Relaxed surfaces of PdSi9 (R-3m)

Miller indices refer to the conventional cell with roughly a = 3.9 Å, c = 182.7 Å. A slab's termination, or an adsorbate's site, needn't be the most stable one. Unless it was free, the lattice is the bulk crystal's, which may come from another functional.

A (0001) slab (4 Pd and 36 Si atoms), relaxed in RPBE with the first 37 atoms held:
40
Lattice="3.9 0 0 -1.95 3.3775 0 0 0 73.5779" pbc="T T F"
Pd 0 0 5.947
Si 1.95 1.126 6.795
Pd 0 2.252 7.673
Pd 1.95 1.126 9.369
Si 0 2.252 10.372
Pd 0 0 11.185
Si 0 0 13.616
Si 1.95 1.126 14.396
Si 1.95 1.126 16.787
Si 0 2.252 17.578
Si 0 2.252 19.963
Si 0 0 20.754
Si 0 0 23.138
Si 1.95 1.126 23.928
Si 1.95 1.126 26.312
Si 0 2.252 27.102
Si 0 2.252 29.486
Si 0 0 30.276
Si 0 0 32.659
Si 1.95 1.126 33.45
Si 1.95 1.126 35.833
Si 0 2.252 36.624
Si 0 2.252 39.007
Si 0 0 39.798
Si 0 0 42.181
Si 1.95 1.126 42.971
Si 1.95 1.126 45.354
Si 0 2.252 46.145
Si 0 2.252 48.528
Si 0 0 49.319
Si 0 0 51.702
Si 1.95 1.126 52.493
Si 1.95 1.126 54.876
Si 0 2.252 55.667
Si 0 2.252 58.05
Si 0 0 58.841
Si 0 0 61.226
Si 1.95 1.126 62.001
Si 1.95 1.126 64.404
Si 0 2.252 65.042

A (0001) slab with O added as an adsorbate (1 O, 12 Pd and 108 Si atoms), relaxed in RPBE with the first 111 atoms held:
121
Lattice="0 6.755 0 -5.85 3.3775 0 0 0 73.5779" pbc="T T F"
Pd 0 0 5.947
Pd -1.95 3.377 5.947
Pd -3.9 6.755 5.947
Si -1.95 1.126 6.795
Si -3.9 4.503 6.795
Si 0 4.503 6.795
Pd -3.9 2.252 7.673
Pd 0 2.252 7.673
Pd -1.95 5.629 7.673
Pd -1.95 1.126 9.369
Pd -3.9 4.503 9.369
Pd 0 4.503 9.369
Si -3.9 2.252 10.372
Si 0 2.252 10.372
Si -1.95 5.629 10.372
Pd 0 0 11.185
Pd -1.95 3.377 11.185
Pd -3.9 6.755 11.185
Si 0 0 13.616
Si -1.95 3.377 13.616
Si -3.9 6.755 13.616
Si -1.95 1.126 14.396
Si -3.9 4.503 14.396
Si 0 4.503 14.396
Si -1.95 1.126 16.787
Si -3.9 4.503 16.787
Si 0 4.503 16.787
Si -3.9 2.252 17.578
Si 0 2.252 17.578
Si -1.95 5.629 17.578
Si -3.9 2.252 19.963
Si 0 2.252 19.963
Si -1.95 5.629 19.963
Si 0 0 20.754
Si -1.95 3.377 20.754
Si -3.9 6.755 20.754
Si 0 0 23.138
Si -1.95 3.377 23.138
Si -3.9 6.755 23.138
Si -1.95 1.126 23.928
Si -3.9 4.503 23.928
Si 0 4.503 23.928
Si -1.95 1.126 26.312
Si -3.9 4.503 26.312
Si 0 4.503 26.312
Si -3.9 2.252 27.102
Si 0 2.252 27.102
Si -1.95 5.629 27.102
Si -3.9 2.252 29.486
Si 0 2.252 29.486
Si -1.95 5.629 29.486
Si 0 0 30.276
Si -1.95 3.377 30.276
Si -3.9 6.755 30.276
Si 0 0 32.659
Si -1.95 3.377 32.659
Si -3.9 6.755 32.659
Si -1.95 1.126 33.45
Si -3.9 4.503 33.45
Si 0 4.503 33.45
Si -1.95 1.126 35.833
Si -3.9 4.503 35.833
Si 0 4.503 35.833
Si -3.9 2.252 36.624
Si 0 2.252 36.624
Si -1.95 5.629 36.624
Si -3.9 2.252 39.007
Si 0 2.252 39.007
Si -1.95 5.629 39.007
Si 0 0 39.798
Si -1.95 3.377 39.798
Si -3.9 6.755 39.798
Si 0 0 42.181
Si -1.95 3.377 42.181
Si -3.9 6.755 42.181
Si -1.95 1.126 42.971
Si -3.9 4.503 42.971
Si 0 4.503 42.971
Si -1.95 1.126 45.354
Si -3.9 4.503 45.354
Si 0 4.503 45.354
Si -3.9 2.252 46.145
Si 0 2.252 46.145
Si -1.95 5.629 46.145
Si -3.9 2.252 48.528
Si 0 2.252 48.528
Si -1.95 5.629 48.528
Si 0 0 49.319
Si -1.95 3.377 49.319
Si -3.9 6.755 49.319
Si 0 0 51.702
Si -1.95 3.377 51.702
Si -3.9 6.755 51.702
Si -1.95 1.126 52.493
Si -3.9 4.503 52.493
Si 0 4.503 52.493
Si -1.95 1.126 54.876
Si -3.9 4.503 54.876
Si 0 4.503 54.876
Si -3.9 2.252 55.667
Si 0 2.252 55.667
Si -1.95 5.629 55.667
Si -3.9 2.252 58.05
Si 0 2.252 58.05
Si -1.95 5.629 58.05
Si 0 0 58.841
Si -1.95 3.377 58.841
Si -3.9 6.755 58.841
Si 0 0 61.226
Si -1.95 3.377 61.226
Si -3.9 6.755 61.226
Si -3.944 4.533 61.969
Si -5.807 7.911 61.967
O -1.947 2.195 62.405
Si -1.95 7.278 62.359
Si -3.919 4.759 64.379
Si -5.833 8.135 64.376
Si -1.951 6.195 64.496
Si -3.776 2.452 64.943
Si -0.123 2.453 64.949
Si -1.951 1.374 65.919

A (0001) slab with O added as an adsorbate (1 O, 12 Pd and 108 Si atoms), relaxed in RPBE with the first 111 atoms held:
121
Lattice="0 6.755 0 -5.85 3.3775 0 0 0 73.5779" pbc="T T F"
Pd 0 0 5.947
Pd -1.95 3.377 5.947
Pd -3.9 6.755 5.947
Si -1.95 1.126 6.795
Si -3.9 4.503 6.795
Si 0 4.503 6.795
Pd -3.9 2.252 7.673
Pd 0 2.252 7.673
Pd -1.95 5.629 7.673
Pd -1.95 1.126 9.369
Pd -3.9 4.503 9.369
Pd 0 4.503 9.369
Si -3.9 2.252 10.372
Si 0 2.252 10.372
Si -1.95 5.629 10.372
Pd 0 0 11.185
Pd -1.95 3.377 11.185
Pd -3.9 6.755 11.185
Si 0 0 13.616
Si -1.95 3.377 13.616
Si -3.9 6.755 13.616
Si -1.95 1.126 14.396
Si -3.9 4.503 14.396
Si 0 4.503 14.396
Si -1.95 1.126 16.787
Si -3.9 4.503 16.787
Si 0 4.503 16.787
Si -3.9 2.252 17.578
Si 0 2.252 17.578
Si -1.95 5.629 17.578
Si -3.9 2.252 19.963
Si 0 2.252 19.963
Si -1.95 5.629 19.963
Si 0 0 20.754
Si -1.95 3.377 20.754
Si -3.9 6.755 20.754
Si 0 0 23.138
Si -1.95 3.377 23.138
Si -3.9 6.755 23.138
Si -1.95 1.126 23.928
Si -3.9 4.503 23.928
Si 0 4.503 23.928
Si -1.95 1.126 26.312
Si -3.9 4.503 26.312
Si 0 4.503 26.312
Si -3.9 2.252 27.102
Si 0 2.252 27.102
Si -1.95 5.629 27.102
Si -3.9 2.252 29.486
Si 0 2.252 29.486
Si -1.95 5.629 29.486
Si 0 0 30.276
Si -1.95 3.377 30.276
Si -3.9 6.755 30.276
Si 0 0 32.659
Si -1.95 3.377 32.659
Si -3.9 6.755 32.659
Si -1.95 1.126 33.45
Si -3.9 4.503 33.45
Si 0 4.503 33.45
Si -1.95 1.126 35.833
Si -3.9 4.503 35.833
Si 0 4.503 35.833
Si -3.9 2.252 36.624
Si 0 2.252 36.624
Si -1.95 5.629 36.624
Si -3.9 2.252 39.007
Si 0 2.252 39.007
Si -1.95 5.629 39.007
Si 0 0 39.798
Si -1.95 3.377 39.798
Si -3.9 6.755 39.798
Si 0 0 42.181
Si -1.95 3.377 42.181
Si -3.9 6.755 42.181
Si -1.95 1.126 42.971
Si -3.9 4.503 42.971
Si 0 4.503 42.971
Si -1.95 1.126 45.354
Si -3.9 4.503 45.354
Si 0 4.503 45.354
Si -3.9 2.252 46.145
Si 0 2.252 46.145
Si -1.95 5.629 46.145
Si -3.9 2.252 48.528
Si 0 2.252 48.528
Si -1.95 5.629 48.528
Si 0 0 49.319
Si -1.95 3.377 49.319
Si -3.9 6.755 49.319
Si 0 0 51.702
Si -1.95 3.377 51.702
Si -3.9 6.755 51.702
Si -1.95 1.126 52.493
Si -3.9 4.503 52.493
Si 0 4.503 52.493
Si -1.95 1.126 54.876
Si -3.9 4.503 54.876
Si 0 4.503 54.876
Si -3.9 2.252 55.667
Si 0 2.252 55.667
Si -1.95 5.629 55.667
Si -3.9 2.252 58.05
Si 0 2.252 58.05
Si -1.95 5.629 58.05
Si 0 0 58.841
Si -1.95 3.377 58.841
Si -3.9 6.755 58.841
Si 0 0 61.226
Si -1.95 3.377 61.226
Si -3.9 6.755 61.226
Si -1.95 1.128 62.011
Si -3.902 4.502 62.011
Si -5.848 7.88 62.011
Si -3.838 4.541 64.42
Si -0.066 4.541 64.419
Si -1.952 7.808 64.42
Si -3.902 2.253 64.788
Si -0.002 2.253 64.788
Si -1.952 5.63 65.443
O -1.953 5.631 67.006

A (0001) slab (12 Pd and 108 Si atoms), relaxed in RPBE with the first 111 atoms held:
120
Lattice="0 6.755 0 -5.85 3.3775 0 0 0 73.5779" pbc="T T F"
Pd 0 0 5.947
Pd -1.95 3.377 5.947
Pd -3.9 6.755 5.947
Si -1.95 1.126 6.795
Si -3.9 4.503 6.795
Si 0 4.503 6.795
Pd -3.9 2.252 7.673
Pd 0 2.252 7.673
Pd -1.95 5.629 7.673
Pd -1.95 1.126 9.369
Pd -3.9 4.503 9.369
Pd 0 4.503 9.369
Si -3.9 2.252 10.372
Si 0 2.252 10.372
Si -1.95 5.629 10.372
Pd 0 0 11.185
Pd -1.95 3.377 11.185
Pd -3.9 6.755 11.185
Si 0 0 13.616
Si -1.95 3.377 13.616
Si -3.9 6.755 13.616
Si -1.95 1.126 14.396
Si -3.9 4.503 14.396
Si 0 4.503 14.396
Si -1.95 1.126 16.787
Si -3.9 4.503 16.787
Si 0 4.503 16.787
Si -3.9 2.252 17.578
Si 0 2.252 17.578
Si -1.95 5.629 17.578
Si -3.9 2.252 19.963
Si 0 2.252 19.963
Si -1.95 5.629 19.963
Si 0 0 20.754
Si -1.95 3.377 20.754
Si -3.9 6.755 20.754
Si 0 0 23.138
Si -1.95 3.377 23.138
Si -3.9 6.755 23.138
Si -1.95 1.126 23.928
Si -3.9 4.503 23.928
Si 0 4.503 23.928
Si -1.95 1.126 26.312
Si -3.9 4.503 26.312
Si 0 4.503 26.312
Si -3.9 2.252 27.102
Si 0 2.252 27.102
Si -1.95 5.629 27.102
Si -3.9 2.252 29.486
Si 0 2.252 29.486
Si -1.95 5.629 29.486
Si 0 0 30.276
Si -1.95 3.377 30.276
Si -3.9 6.755 30.276
Si 0 0 32.659
Si -1.95 3.377 32.659
Si -3.9 6.755 32.659
Si -1.95 1.126 33.45
Si -3.9 4.503 33.45
Si 0 4.503 33.45
Si -1.95 1.126 35.833
Si -3.9 4.503 35.833
Si 0 4.503 35.833
Si -3.9 2.252 36.624
Si 0 2.252 36.624
Si -1.95 5.629 36.624
Si -3.9 2.252 39.007
Si 0 2.252 39.007
Si -1.95 5.629 39.007
Si 0 0 39.798
Si -1.95 3.377 39.798
Si -3.9 6.755 39.798
Si 0 0 42.181
Si -1.95 3.377 42.181
Si -3.9 6.755 42.181
Si -1.95 1.126 42.971
Si -3.9 4.503 42.971
Si 0 4.503 42.971
Si -1.95 1.126 45.354
Si -3.9 4.503 45.354
Si 0 4.503 45.354
Si -3.9 2.252 46.145
Si 0 2.252 46.145
Si -1.95 5.629 46.145
Si -3.9 2.252 48.528
Si 0 2.252 48.528
Si -1.95 5.629 48.528
Si 0 0 49.319
Si -1.95 3.377 49.319
Si -3.9 6.755 49.319
Si 0 0 51.702
Si -1.95 3.377 51.702
Si -3.9 6.755 51.702
Si -1.95 1.126 52.493
Si -3.9 4.503 52.493
Si 0 4.503 52.493
Si -1.95 1.126 54.876
Si -3.9 4.503 54.876
Si 0 4.503 54.876
Si -3.9 2.252 55.667
Si 0 2.252 55.667
Si -1.95 5.629 55.667
Si -3.9 2.252 58.05
Si 0 2.252 58.05
Si -1.95 5.629 58.05
Si 0 0 58.841
Si -1.95 3.377 58.841
Si -3.9 6.755 58.841
Si 0 0 61.226
Si -1.95 3.377 61.226
Si -3.9 6.755 61.226
Si -1.95 7.846 61.964
Si -3.903 4.494 62.115
Si -5.847 7.872 62.115
Si -1.95 7.164 64.241
Si -3.907 5.791 64.432
Si -5.843 9.168 64.432
Si -3.764 3.478 64.545
Si -0.137 3.478 64.546
Si -1.95 2.382 65.635

A (0001) slab with OH added as an adsorbate (1 H, 1 O, 12 Pd and 108 Si atoms), relaxed in RPBE with the first 111 atoms held:
122
Lattice="0 6.755 0 -5.85 3.3775 0 0 0 73.5779" pbc="T T F"
Pd 0 0 5.947
Pd -1.95 3.377 5.947
Pd -3.9 6.755 5.947
Si -1.95 1.126 6.795
Si -3.9 4.503 6.795
Si 0 4.503 6.795
Pd -3.9 2.252 7.673
Pd 0 2.252 7.673
Pd -1.95 5.629 7.673
Pd -1.95 1.126 9.369
Pd -3.9 4.503 9.369
Pd 0 4.503 9.369
Si -3.9 2.252 10.372
Si 0 2.252 10.372
Si -1.95 5.629 10.372
Pd 0 0 11.185
Pd -1.95 3.377 11.185
Pd -3.9 6.755 11.185
Si 0 0 13.616
Si -1.95 3.377 13.616
Si -3.9 6.755 13.616
Si -1.95 1.126 14.396
Si -3.9 4.503 14.396
Si 0 4.503 14.396
Si -1.95 1.126 16.787
Si -3.9 4.503 16.787
Si 0 4.503 16.787
Si -3.9 2.252 17.578
Si 0 2.252 17.578
Si -1.95 5.629 17.578
Si -3.9 2.252 19.963
Si 0 2.252 19.963
Si -1.95 5.629 19.963
Si 0 0 20.754
Si -1.95 3.377 20.754
Si -3.9 6.755 20.754
Si 0 0 23.138
Si -1.95 3.377 23.138
Si -3.9 6.755 23.138
Si -1.95 1.126 23.928
Si -3.9 4.503 23.928
Si 0 4.503 23.928
Si -1.95 1.126 26.312
Si -3.9 4.503 26.312
Si 0 4.503 26.312
Si -3.9 2.252 27.102
Si 0 2.252 27.102
Si -1.95 5.629 27.102
Si -3.9 2.252 29.486
Si 0 2.252 29.486
Si -1.95 5.629 29.486
Si 0 0 30.276
Si -1.95 3.377 30.276
Si -3.9 6.755 30.276
Si 0 0 32.659
Si -1.95 3.377 32.659
Si -3.9 6.755 32.659
Si -1.95 1.126 33.45
Si -3.9 4.503 33.45
Si 0 4.503 33.45
Si -1.95 1.126 35.833
Si -3.9 4.503 35.833
Si 0 4.503 35.833
Si -3.9 2.252 36.624
Si 0 2.252 36.624
Si -1.95 5.629 36.624
Si -3.9 2.252 39.007
Si 0 2.252 39.007
Si -1.95 5.629 39.007
Si 0 0 39.798
Si -1.95 3.377 39.798
Si -3.9 6.755 39.798
Si 0 0 42.181
Si -1.95 3.377 42.181
Si -3.9 6.755 42.181
Si -1.95 1.126 42.971
Si -3.9 4.503 42.971
Si 0 4.503 42.971
Si -1.95 1.126 45.354
Si -3.9 4.503 45.354
Si 0 4.503 45.354
Si -3.9 2.252 46.145
Si 0 2.252 46.145
Si -1.95 5.629 46.145
Si -3.9 2.252 48.528
Si 0 2.252 48.528
Si -1.95 5.629 48.528
Si 0 0 49.319
Si -1.95 3.377 49.319
Si -3.9 6.755 49.319
Si 0 0 51.702
Si -1.95 3.377 51.702
Si -3.9 6.755 51.702
Si -1.95 1.126 52.493
Si -3.9 4.503 52.493
Si 0 4.503 52.493
Si -1.95 1.126 54.876
Si -3.9 4.503 54.876
Si 0 4.503 54.876
Si -3.9 2.252 55.667
Si 0 2.252 55.667
Si -1.95 5.629 55.667
Si -3.9 2.252 58.05
Si 0 2.252 58.05
Si -1.95 5.629 58.05
Si 0 0 58.841
Si -1.95 3.377 58.841
Si -3.9 6.755 58.841
Si 0 0 61.226
Si -1.95 3.377 61.226
Si -3.9 6.755 61.226
Si -3.896 4.502 62.005
Si 0 4.506 62.006
Si -1.954 7.879 62.005
Si -1.947 1.146 64.404
Si -3.903 4.523 64.404
Si 0 4.521 64.405
Si -3.899 2.271 65.04
Si -1.951 5.648 65.04
Si 0 2.277 65.202
O 0 2.39 66.887
H 0 1.54 67.354

A (0001) slab with OH added as an adsorbate (1 H, 1 O, 12 Pd and 108 Si atoms), relaxed in RPBE with the first 111 atoms held:
122
Lattice="0 6.755 0 -5.85 3.3775 0 0 0 73.5779" pbc="T T F"
Pd 0 0 5.947
Pd -1.95 3.377 5.947
Pd -3.9 6.755 5.947
Si -1.95 1.126 6.795
Si -3.9 4.503 6.795
Si 0 4.503 6.795
Pd -3.9 2.252 7.673
Pd 0 2.252 7.673
Pd -1.95 5.629 7.673
Pd -1.95 1.126 9.369
Pd -3.9 4.503 9.369
Pd 0 4.503 9.369
Si -3.9 2.252 10.372
Si 0 2.252 10.372
Si -1.95 5.629 10.372
Pd 0 0 11.185
Pd -1.95 3.377 11.185
Pd -3.9 6.755 11.185
Si 0 0 13.616
Si -1.95 3.377 13.616
Si -3.9 6.755 13.616
Si -1.95 1.126 14.396
Si -3.9 4.503 14.396
Si 0 4.503 14.396
Si -1.95 1.126 16.787
Si -3.9 4.503 16.787
Si 0 4.503 16.787
Si -3.9 2.252 17.578
Si 0 2.252 17.578
Si -1.95 5.629 17.578
Si -3.9 2.252 19.963
Si 0 2.252 19.963
Si -1.95 5.629 19.963
Si 0 0 20.754
Si -1.95 3.377 20.754
Si -3.9 6.755 20.754
Si 0 0 23.138
Si -1.95 3.377 23.138
Si -3.9 6.755 23.138
Si -1.95 1.126 23.928
Si -3.9 4.503 23.928
Si 0 4.503 23.928
Si -1.95 1.126 26.312
Si -3.9 4.503 26.312
Si 0 4.503 26.312
Si -3.9 2.252 27.102
Si 0 2.252 27.102
Si -1.95 5.629 27.102
Si -3.9 2.252 29.486
Si 0 2.252 29.486
Si -1.95 5.629 29.486
Si 0 0 30.276
Si -1.95 3.377 30.276
Si -3.9 6.755 30.276
Si 0 0 32.659
Si -1.95 3.377 32.659
Si -3.9 6.755 32.659
Si -1.95 1.126 33.45
Si -3.9 4.503 33.45
Si 0 4.503 33.45
Si -1.95 1.126 35.833
Si -3.9 4.503 35.833
Si 0 4.503 35.833
Si -3.9 2.252 36.624
Si 0 2.252 36.624
Si -1.95 5.629 36.624
Si -3.9 2.252 39.007
Si 0 2.252 39.007
Si -1.95 5.629 39.007
Si 0 0 39.798
Si -1.95 3.377 39.798
Si -3.9 6.755 39.798
Si 0 0 42.181
Si -1.95 3.377 42.181
Si -3.9 6.755 42.181
Si -1.95 1.126 42.971
Si -3.9 4.503 42.971
Si 0 4.503 42.971
Si -1.95 1.126 45.354
Si -3.9 4.503 45.354
Si 0 4.503 45.354
Si -3.9 2.252 46.145
Si 0 2.252 46.145
Si -1.95 5.629 46.145
Si -3.9 2.252 48.528
Si 0 2.252 48.528
Si -1.95 5.629 48.528
Si 0 0 49.319
Si -1.95 3.377 49.319
Si -3.9 6.755 49.319
Si 0 0 51.702
Si -1.95 3.377 51.702
Si -3.9 6.755 51.702
Si -1.95 1.126 52.493
Si -3.9 4.503 52.493
Si 0 4.503 52.493
Si -1.95 1.126 54.876
Si -3.9 4.503 54.876
Si 0 4.503 54.876
Si -3.9 2.252 55.667
Si 0 2.252 55.667
Si -1.95 5.629 55.667
Si -3.9 2.252 58.05
Si 0 2.252 58.05
Si -1.95 5.629 58.05
Si 0 0 58.841
Si -1.95 3.377 58.841
Si -3.9 6.755 58.841
Si 0 0 61.226
Si -1.95 3.377 61.226
Si -3.9 6.755 61.226
Si -1.943 1.132 62.006
Si -3.91 4.505 62.026
Si -5.848 7.874 62.02
Si -3.847 4.372 64.444
Si -2.052 7.905 64.408
Si -5.739 7.954 64.429
Si -5.831 5.613 64.647
Si -1.919 5.626 65.163
Si -3.875 8.987 65.527
O -1.825 5.604 66.85
H -2.427 6.211 67.308

A (0001) slab (12 Pd and 108 Si atoms), relaxed in RPBE with the first 111 atoms held:
120
Lattice="0 6.755 0 -5.85 3.3775 0 0 0 73.5779" pbc="T T F"
Pd 0 0 5.947
Pd -1.95 3.377 5.947
Pd -3.9 6.755 5.947
Si -1.95 1.126 6.795
Si -3.9 4.503 6.795
Si 0 4.503 6.795
Pd -3.9 2.252 7.673
Pd 0 2.252 7.673
Pd -1.95 5.629 7.673
Pd -1.95 1.126 9.369
Pd -3.9 4.503 9.369
Pd 0 4.503 9.369
Si -3.9 2.252 10.372
Si 0 2.252 10.372
Si -1.95 5.629 10.372
Pd 0 0 11.185
Pd -1.95 3.377 11.185
Pd -3.9 6.755 11.185
Si 0 0 13.616
Si -1.95 3.377 13.616
Si -3.9 6.755 13.616
Si -1.95 1.126 14.396
Si -3.9 4.503 14.396
Si 0 4.503 14.396
Si -1.95 1.126 16.787
Si -3.9 4.503 16.787
Si 0 4.503 16.787
Si -3.9 2.252 17.578
Si 0 2.252 17.578
Si -1.95 5.629 17.578
Si -3.9 2.252 19.963
Si 0 2.252 19.963
Si -1.95 5.629 19.963
Si 0 0 20.754
Si -1.95 3.377 20.754
Si -3.9 6.755 20.754
Si 0 0 23.138
Si -1.95 3.377 23.138
Si -3.9 6.755 23.138
Si -1.95 1.126 23.928
Si -3.9 4.503 23.928
Si 0 4.503 23.928
Si -1.95 1.126 26.312
Si -3.9 4.503 26.312
Si 0 4.503 26.312
Si -3.9 2.252 27.102
Si 0 2.252 27.102
Si -1.95 5.629 27.102
Si -3.9 2.252 29.486
Si 0 2.252 29.486
Si -1.95 5.629 29.486
Si 0 0 30.276
Si -1.95 3.377 30.276
Si -3.9 6.755 30.276
Si 0 0 32.659
Si -1.95 3.377 32.659
Si -3.9 6.755 32.659
Si -1.95 1.126 33.45
Si -3.9 4.503 33.45
Si 0 4.503 33.45
Si -1.95 1.126 35.833
Si -3.9 4.503 35.833
Si 0 4.503 35.833
Si -3.9 2.252 36.624
Si 0 2.252 36.624
Si -1.95 5.629 36.624
Si -3.9 2.252 39.007
Si 0 2.252 39.007
Si -1.95 5.629 39.007
Si 0 0 39.798
Si -1.95 3.377 39.798
Si -3.9 6.755 39.798
Si 0 0 42.181
Si -1.95 3.377 42.181
Si -3.9 6.755 42.181
Si -1.95 1.126 42.971
Si -3.9 4.503 42.971
Si 0 4.503 42.971
Si -1.95 1.126 45.354
Si -3.9 4.503 45.354
Si 0 4.503 45.354
Si -3.9 2.252 46.145
Si 0 2.252 46.145
Si -1.95 5.629 46.145
Si -3.9 2.252 48.528
Si 0 2.252 48.528
Si -1.95 5.629 48.528
Si 0 0 49.319
Si -1.95 3.377 49.319
Si -3.9 6.755 49.319
Si 0 0 51.702
Si -1.95 3.377 51.702
Si -3.9 6.755 51.702
Si -1.95 1.126 52.493
Si -3.9 4.503 52.493
Si 0 4.503 52.493
Si -1.95 1.126 54.876
Si -3.9 4.503 54.876
Si 0 4.503 54.876
Si -3.9 2.252 55.667
Si 0 2.252 55.667
Si -1.95 5.629 55.667
Si -3.9 2.252 58.05
Si 0 2.252 58.05
Si -1.95 5.629 58.05
Si 0 0 58.841
Si -1.95 3.377 58.841
Si -3.9 6.755 58.841
Si 0 0 61.226
Si -1.95 3.377 61.226
Si -3.9 6.755 61.226
Si -1.948 1.125 62.014
Si -3.9 4.505 62.016
Si -0.002 4.502 62.016
Si -2.078 1.2 64.43
Si -3.897 4.349 64.433
Si -5.715 7.955 64.434
Si -5.847 5.628 64.711
Si -1.947 5.627 64.714
Si -3.896 2.25 65.618

A (0001) slab with O added as an adsorbate (1 O, 12 Pd and 108 Si atoms), relaxed in RPBE with the first 111 atoms held:
121
Lattice="0 6.755 0 -5.85 3.3775 0 0 0 73.5779" pbc="T T F"
Pd 0 0 5.947
Pd -1.95 3.377 5.947
Pd -3.9 6.755 5.947
Si -1.95 1.126 6.795
Si -3.9 4.503 6.795
Si 0 4.503 6.795
Pd -3.9 2.252 7.673
Pd 0 2.252 7.673
Pd -1.95 5.629 7.673
Pd -1.95 1.126 9.369
Pd -3.9 4.503 9.369
Pd 0 4.503 9.369
Si -3.9 2.252 10.372
Si 0 2.252 10.372
Si -1.95 5.629 10.372
Pd 0 0 11.185
Pd -1.95 3.377 11.185
Pd -3.9 6.755 11.185
Si 0 0 13.616
Si -1.95 3.377 13.616
Si -3.9 6.755 13.616
Si -1.95 1.126 14.396
Si -3.9 4.503 14.396
Si 0 4.503 14.396
Si -1.95 1.126 16.787
Si -3.9 4.503 16.787
Si 0 4.503 16.787
Si -3.9 2.252 17.578
Si 0 2.252 17.578
Si -1.95 5.629 17.578
Si -3.9 2.252 19.963
Si 0 2.252 19.963
Si -1.95 5.629 19.963
Si 0 0 20.754
Si -1.95 3.377 20.754
Si -3.9 6.755 20.754
Si 0 0 23.138
Si -1.95 3.377 23.138
Si -3.9 6.755 23.138
Si -1.95 1.126 23.928
Si -3.9 4.503 23.928
Si 0 4.503 23.928
Si -1.95 1.126 26.312
Si -3.9 4.503 26.312
Si 0 4.503 26.312
Si -3.9 2.252 27.102
Si 0 2.252 27.102
Si -1.95 5.629 27.102
Si -3.9 2.252 29.486
Si 0 2.252 29.486
Si -1.95 5.629 29.486
Si 0 0 30.276
Si -1.95 3.377 30.276
Si -3.9 6.755 30.276
Si 0 0 32.659
Si -1.95 3.377 32.659
Si -3.9 6.755 32.659
Si -1.95 1.126 33.45
Si -3.9 4.503 33.45
Si 0 4.503 33.45
Si -1.95 1.126 35.833
Si -3.9 4.503 35.833
Si 0 4.503 35.833
Si -3.9 2.252 36.624
Si 0 2.252 36.624
Si -1.95 5.629 36.624
Si -3.9 2.252 39.007
Si 0 2.252 39.007
Si -1.95 5.629 39.007
Si 0 0 39.798
Si -1.95 3.377 39.798
Si -3.9 6.755 39.798
Si 0 0 42.181
Si -1.95 3.377 42.181
Si -3.9 6.755 42.181
Si -1.95 1.126 42.971
Si -3.9 4.503 42.971
Si 0 4.503 42.971
Si -1.95 1.126 45.354
Si -3.9 4.503 45.354
Si 0 4.503 45.354
Si -3.9 2.252 46.145
Si 0 2.252 46.145
Si -1.95 5.629 46.145
Si -3.9 2.252 48.528
Si 0 2.252 48.528
Si -1.95 5.629 48.528
Si 0 0 49.319
Si -1.95 3.377 49.319
Si -3.9 6.755 49.319
Si 0 0 51.702
Si -1.95 3.377 51.702
Si -3.9 6.755 51.702
Si -1.95 1.126 52.493
Si -3.9 4.503 52.493
Si 0 4.503 52.493
Si -1.95 1.126 54.876
Si -3.9 4.503 54.876
Si 0 4.503 54.876
Si -3.9 2.252 55.667
Si 0 2.252 55.667
Si -1.95 5.629 55.667
Si -3.9 2.252 58.05
Si 0 2.252 58.05
Si -1.95 5.629 58.05
Si 0 0 58.841
Si -1.95 3.377 58.841
Si -3.9 6.755 58.841
Si 0 0 61.226
Si -1.95 3.377 61.226
Si -3.9 6.755 61.226
Si -1.96 1.133 61.976
Si -5.848 7.878 61.963
Si -3.893 4.499 62.118
Si -2.206 1.275 64.349
Si -5.693 7.832 64.331
Si -4.144 4.194 64.559
Si -0.159 2.198 64.844
Si -1.696 5.794 64.768
O -2.944 5.005 65.476
Si -4.038 8.843 65.661
